Relaxed structures: Fm-3m Al(111) on Pm-3m ScAl3(111)

13 cells of Al(111) on 3 of ScAl3(111), with [13-4] along [1-21]; the film is strained by −1.5% and −1.5% in the plane and +1.3% along its normal. The learned potential PET-MAD placed the film on the substrate, for up to three pairs of terminations. DFT then relaxed up to 6 Å on each side of the interface, with the rest of the substrate held and the rest of the film rigid, and the same atoms of each slab alone.

The interface (Al123Sc15), relaxed in r2SCAN+rVV10:
138
Lattice="0 9.9926 0 -8.6538 -4.9963 0 0 0 38.4" pbc="T T F"
Al -7.195 -4.149 7.409
Al -5.771 -1.688 7.41
Al -7.231 0.847 7.411
Al -4.311 0.848 7.409
Al -1.462 0.847 7.411
Al -2.887 3.308 7.41
Al -4.347 5.843 7.411
Al -1.426 5.844 7.409
Al -0.002 8.304 7.41
Sc -2.889 -1.661 7.496
Sc -5.774 3.335 7.496
Sc -0.005 3.335 7.496
Al -7.203 -2.502 9.812
Al -4.34 -2.502 9.811
Al -2.888 0.013 9.81
Al -7.224 2.494 9.811
Al -4.318 2.494 9.812
Al -1.455 2.494 9.811
Al -5.772 5.01 9.81
Al -0.003 5.01 9.81
Al -1.434 7.49 9.812
Sc -5.772 0.001 9.874
Sc -0.003 0.001 9.874
Sc -2.888 4.997 9.874
Sc -5.769 -3.331 12.191
Al -7.212 -0.833 12.191
Al -4.327 -0.833 12.191
Al -1.442 -0.833 12.191
Al -5.769 1.665 12.191
Sc -2.885 1.665 12.191
Al 0 1.665 12.191
Al -7.212 4.164 12.191
Al -4.327 4.164 12.191
Al -1.442 4.164 12.191
Al -2.885 6.662 12.191
Sc 0 6.662 12.191
Al -7.204 -4.158 14.55
Sc -8.646 -1.659 14.547
Al -5.766 -1.672 14.548
Al -4.326 0.818 14.534
Al -1.426 0.84 14.537
Al -2.894 3.335 14.536
Al -7.215 0.824 14.566
Al -8.645 3.33 14.567
Sc -5.773 3.325 14.558
Al -4.33 5.825 14.554
Al -1.449 5.833 14.57
Sc -2.872 8.317 14.557
Al -2.805 0.031 16.85
Al -4.321 2.408 16.843
Al -1.498 2.531 16.83
Sc -8.591 -4.931 16.919
Al -7.189 -2.474 16.923
Sc -5.724 -0.08 16.92
Al -5.794 5 16.945
Sc -2.972 4.992 16.931
Al -4.311 7.468 16.941
Al -7.206 2.42 16.957
Al -0.059 5.027 16.955
Al -1.375 7.522 16.953
Al -7.867 -0.983 19.348
Al -0.001 6.667 19.337
Al -7.314 -3.729 19.352
Al -5.344 -1.781 19.374
Al -3.455 0.16 19.412
Al -6.006 1.099 19.446
Al -1.282 1.943 19.406
Al -3.911 2.938 19.408
Al -6.746 3.684 19.351
Al -4.649 5.539 19.37
Al -2.688 7.317 19.361
Al -0.824 9.261 19.449
Al -1.821 4.668 19.471
Al -6.868 -2.164 21.708
Al -2.235 -1.027 21.739
Al -4.873 -0.244 21.742
Al -7.533 0.519 21.703
Al -0.214 0.891 21.737
Al -2.869 1.669 21.74
Al -5.532 2.458 21.737
Al -8.209 3.199 21.706
Al -0.859 3.565 21.736
Al -3.534 4.357 21.743
Al -6.213 5.125 21.706
Al -1.54 6.27 21.713
Al -4.202 7.043 21.708
Al -8.4 -2.577 24.052
Al -3.74 -1.424 24.052
Al -6.403 -0.655 24.052
Al -1.743 0.498 24.052
Al -4.406 1.267 24.052
Al -7.069 2.035 24.052
Al -2.409 3.188 24.052
Al -5.072 3.957 24.052
Al -7.734 4.726 24.052
Al -0.412 5.11 24.052
Al -3.075 5.879 24.052
Al -5.737 6.647 24.052
Al -1.078 7.8 24.052
Al -7.291 -3.73 26.38
Al -5.294 -1.808 26.38
Al -7.956 -1.039 26.38
Al -3.296 0.114 26.38
Al -5.959 0.882 26.38
Al -8.622 1.651 26.38
Al -1.3 2.035 26.38
Al -3.962 2.804 26.38
Al -6.625 3.573 26.38
Al -1.965 4.726 26.38
Al -4.628 5.494 26.38
Al -2.631 7.416 26.38
Al -0.634 9.338 26.38
Al -6.845 -2.196 28.7
Al -2.185 -1.042 28.7
Al -4.848 -0.274 28.7
Al -7.511 0.495 28.7
Al -0.188 0.879 28.7
Al -2.851 1.648 28.7
Al -5.514 2.417 28.7
Al -8.177 3.185 28.7
Al -0.854 3.569 28.7
Al -3.517 4.338 28.7
Al -6.18 5.107 28.7
Al -1.52 6.26 28.7
Al -4.182 7.029 28.7
Al -8.404 -2.582 31.038
Al -3.744 -1.429 31.038
Al -6.407 -0.66 31.038
Al -1.747 0.493 31.038
Al -4.41 1.262 31.038
Al -7.073 2.03 31.038
Al -2.413 3.183 31.038
Al -5.076 3.952 31.038
Al -7.738 4.721 31.038
Al -0.416 5.105 31.038
Al -3.079 5.874 31.038
Al -5.741 6.642 31.038
Al -1.082 7.795 31.038

The strained slab of Fm-3m Al(111) alone (Al78), relaxed in r2SCAN+rVV10:
78
Lattice="0 9.9926 0 -8.6538 -4.9963 0 0 0 25.6" pbc="T T F"
Al -7.349 -3.703 6.991
Al -5.352 -1.782 6.991
Al -8.015 -1.013 6.991
Al -3.355 0.14 6.991
Al -6.018 0.909 6.991
Al -1.358 2.062 6.991
Al -4.021 2.83 6.991
Al -6.683 3.599 6.991
Al -2.024 4.752 6.991
Al -4.686 5.521 6.991
Al -0.027 6.674 6.991
Al -2.689 7.442 6.991
Al -0.692 9.364 6.991
Al -6.888 -2.172 9.339
Al -2.229 -1.019 9.339
Al -4.891 -0.25 9.339
Al -7.554 0.519 9.339
Al -0.232 0.903 9.339
Al -2.894 1.672 9.339
Al -5.557 2.44 9.339
Al -8.22 3.209 9.339
Al -0.897 3.593 9.339
Al -3.56 4.362 9.339
Al -6.223 5.13 9.339
Al -1.563 6.284 9.339
Al -4.226 7.052 9.339
Al -5.772 -3.323 11.636
Al -8.435 -2.554 11.636
Al -3.775 -1.401 11.636
Al -6.438 -0.633 11.636
Al -1.778 0.52 11.636
Al -4.441 1.289 11.636
Al -7.103 2.058 11.636
Al -2.444 3.211 11.636
Al -5.106 3.979 11.636
Al -7.769 4.748 11.636
Al -0.447 5.132 11.636
Al -3.109 5.901 11.636
Al -1.112 7.822 11.636
Al -7.325 -3.707 13.964
Al -5.328 -1.786 13.964
Al -7.991 -1.017 13.964
Al -3.331 0.136 13.964
Al -5.994 0.904 13.964
Al -1.334 2.058 13.964
Al -3.997 2.826 13.964
Al -6.66 3.595 13.964
Al -2 4.748 13.964
Al -4.662 5.516 13.964
Al -0.003 6.67 13.964
Al -2.665 7.438 13.964
Al -0.668 9.36 13.964
Al -6.88 -2.173 16.284
Al -2.22 -1.02 16.284
Al -4.883 -0.252 16.284
Al -7.545 0.517 16.284
Al -0.223 0.901 16.284
Al -2.886 1.67 16.284
Al -5.548 2.439 16.284
Al -8.211 3.207 16.284
Al -0.889 3.592 16.284
Al -3.551 4.36 16.284
Al -6.214 5.129 16.284
Al -1.554 6.282 16.284
Al -4.217 7.051 16.284
Al -5.776 -3.328 18.622
Al -8.439 -2.559 18.622
Al -3.779 -1.406 18.622
Al -6.442 -0.638 18.622
Al -1.782 0.515 18.622
Al -4.444 1.284 18.622
Al -7.107 2.053 18.622
Al -2.447 3.206 18.622
Al -5.11 3.974 18.622
Al -7.773 4.743 18.622
Al -0.451 5.127 18.622
Al -3.113 5.896 18.622
Al -1.116 7.817 18.622
